Relaxed structures: Pm-3m Rb3AuO(110) on P21/c Ba2TiO4(10-1)

2 cells of Rb3AuO(110) on 1 of Ba2TiO4(10-1), with [1-10] along [010]; the film is strained by −0.9% and −3.9% in the plane and +1.6% along its normal. The learned potential PET-MAD placed the film on the substrate, for up to three pairs of terminations. DFT then relaxed up to 6 Å on each side of the interface, with the rest of the substrate held and the rest of the film rigid, and the same atoms of each slab alone.

The interface (12 Au, 24 Ba, 60 O, 36 Rb and 12 Ti atoms), relaxed in r2SCAN+rVV10:
144
Lattice="7.6536 0 0 0 10.497 0 0 0 56" pbc="T T F"
O 0.936 0.413 7.334
O 4.827 2.398 7.451
Ba 2.191 2.599 7.813
O 3.703 9.778 8.055
Ba 6.048 0.283 8.279
Ti 5.717 3.523 8.536
O 7.555 3.457 8.492
O 5.271 5.269 8.46
Ti 1.97 10.087 8.548
Ba 3.798 7.308 8.746
Ba 0.019 6.218 8.983
O 1.312 8.497 9.121
O 1.928 0.828 9.915
O 5.297 2.916 10.204
O 2.398 5.77 10.175
O 5.892 7.609 10.241
O 6.219 10.436 11.088
Ba 0.02 2.288 11.376
O 7.563 5.057 11.401
Ba 4.984 5.149 11.548
Ti 5.535 8.811 11.555
Ti 1.672 5.25 11.744
Ba 1.205 8.904 11.745
Ba 3.81 1.307 11.758
O 3.757 8.923 11.76
O 2.439 3.667 12.191
O 2.032 6.476 13.042
O 6.312 8.313 13.14
O 1.341 0.73 13.175
O 5.622 2.567 13.273
O 5.209 5.358 14.214
O 3.91 0.063 14.472
Ba 3.83 7.769 14.533
Ba 6.448 0.152 14.578
Ti 5.966 3.741 14.618
Ti 2.139 0.236 14.74
Ba 2.622 3.825 14.78
Ba 0.004 6.705 14.824
O 0.083 3.913 14.886
O 1.383 9.116 15.143
O 1.795 1.409 16.084
O 5.168 3.247 16.182
O 2.486 6.16 16.217
O 5.859 7.997 16.316
O 6.271 0.291 17.256
O 7.57 5.494 17.514
Ba 7.65 2.702 17.576
Ba 5.032 5.582 17.62
Ti 5.514 9.171 17.66
Ti 1.687 5.666 17.782
Ba 1.205 9.255 17.822
Ba 3.823 1.638 17.866
O 3.744 9.344 17.928
O 2.444 4.049 18.186
O 2.032 6.84 19.126
O 6.312 8.677 19.225
O 1.341 1.093 19.26
O 5.622 2.931 19.358
O 5.144 5.689 20.26
O 3.899 0.476 20.577
Ba 3.855 8.119 20.649
Ba 6.452 0.517 20.664
Ti 5.928 4.098 20.707
Ti 2.13 0.585 20.822
Ba 7.599 7.044 20.847
Ba 2.666 4.275 20.938
O 0.052 4.265 21.05
O 1.466 9.41 21.101
O 5.189 3.5 22.24
O 6.054 8.686 22.211
O 1.676 1.604 22.278
O 2.22 6.605 22.282
Ba 7.577 3.156 23.439
O 6.301 0.825 23.452
Ba 1.341 9.183 23.701
Ti 5.623 9.643 23.676
Ti 1.694 5.918 23.894
O 3.821 9.681 23.912
Ba 3.794 1.949 23.968
O 2.387 4.243 24.037
O 7.537 5.805 23.965
Ba 4.971 6.549 24.63
O 2.294 7.099 25.114
O 6.46 8.908 25.088
Rb 6.746 1.048 26.275
O 4.216 1.619 26.449
Rb 0.008 6.913 26.619
Rb 3.962 9.203 26.75
Rb 3.471 4.196 26.882
O 4.995 6.454 26.994
Au 0.29 3.884 28.021
Au 0.823 9.542 28.205
Rb 2.598 1.569 29.288
Rb 2.488 6.707 29.422
Rb 6.127 6.585 29.56
Rb 6.307 1.434 29.71
O 0.658 1.438 31.412
Rb 0.658 4.062 31.412
Au 4.485 4.062 31.412
O 0.658 6.686 31.412
Rb 0.658 9.31 31.412
Au 4.485 9.31 31.412
Rb 2.572 1.438 33.375
Rb 6.399 1.438 33.375
Rb 2.572 6.686 33.375
Rb 6.399 6.686 33.375
O 4.485 1.438 35.337
Au 0.658 4.062 35.337
Rb 4.485 4.062 35.337
O 4.485 6.686 35.337
Au 0.658 9.31 35.337
Rb 4.485 9.31 35.337
Rb 2.572 1.438 37.3
Rb 6.399 1.438 37.3
Rb 2.572 6.686 37.3
Rb 6.399 6.686 37.3
O 0.658 1.438 39.262
Rb 0.658 4.062 39.262
Au 4.485 4.062 39.262
O 0.658 6.686 39.262
Rb 0.658 9.31 39.262
Au 4.485 9.31 39.262
Rb 2.572 1.438 41.225
Rb 6.399 1.438 41.225
Rb 2.572 6.686 41.225
Rb 6.399 6.686 41.225
O 4.485 1.438 43.187
Au 0.658 4.062 43.187
Rb 4.485 4.062 43.187
O 4.485 6.686 43.187
Au 0.658 9.31 43.187
Rb 4.485 9.31 43.187
Rb 2.356 1.437 44.942
Rb 2.356 6.686 44.942
Rb 6.332 1.442 45.278
Rb 6.332 6.691 45.278
Au 4.222 4.072 46.77
Au 4.222 9.321 46.77
O 0.817 1.435 47.201
O 0.817 6.684 47.201
Rb 0.101 4.063 47.498
Rb 0.101 9.311 47.498
Rb 2.924 1.444 48.591
Rb 2.924 6.692 48.591

The strained slab of Pm-3m Rb3AuO(110) alone (12 Au, 12 O and 36 Rb atoms), relaxed in r2SCAN+rVV10:
60
Lattice="7.6536 0 0 0 10.497 0 0 0 35.84" pbc="T T F"
Rb 6.714 1.49 6.694
Rb 6.713 6.74 6.691
Rb 3.856 4.112 7.746
Rb 3.857 9.362 7.756
O 4.586 1.489 8.02
O 4.588 6.737 8.02
Au 0.364 4.115 8.473
Au 0.361 9.362 8.476
Rb 2.43 6.736 9.944
Rb 2.438 1.488 9.954
Rb 6.109 1.489 10.277
Rb 6.107 6.733 10.278
O 0.59 1.486 12.029
Rb 0.59 4.111 12.029
Au 4.417 4.111 12.029
O 0.59 6.735 12.029
Rb 0.59 9.359 12.029
Au 4.417 9.359 12.029
Rb 2.503 1.486 13.992
Rb 6.33 1.486 13.992
Rb 2.503 6.735 13.992
Rb 6.33 6.735 13.992
O 4.417 1.486 15.954
Au 0.59 4.111 15.954
Rb 4.417 4.111 15.954
O 4.417 6.735 15.954
Au 0.59 9.359 15.954
Rb 4.417 9.359 15.954
Rb 2.503 1.486 17.917
Rb 6.33 1.486 17.917
Rb 2.503 6.735 17.917
Rb 6.33 6.735 17.917
O 0.59 1.486 19.879
Rb 0.59 4.111 19.879
Au 4.417 4.111 19.879
O 0.59 6.735 19.879
Rb 0.59 9.359 19.879
Au 4.417 9.359 19.879
Rb 2.503 1.486 21.842
Rb 6.33 1.486 21.842
Rb 2.503 6.735 21.842
Rb 6.33 6.735 21.842
O 4.417 1.486 23.804
Au 0.59 4.111 23.804
Rb 4.417 4.111 23.804
O 4.417 6.735 23.804
Au 0.59 9.359 23.804
Rb 4.417 9.359 23.804
Rb 2.287 1.486 25.559
Rb 2.287 6.734 25.559
Rb 6.263 1.491 25.895
Rb 6.263 6.74 25.895
Au 4.154 4.121 27.387
Au 4.154 9.37 27.387
O 0.749 1.484 27.818
O 0.749 6.733 27.818
Rb 0.032 4.112 28.115
Rb 0.032 9.36 28.115
Rb 2.856 1.492 29.208
Rb 2.856 6.741 29.208
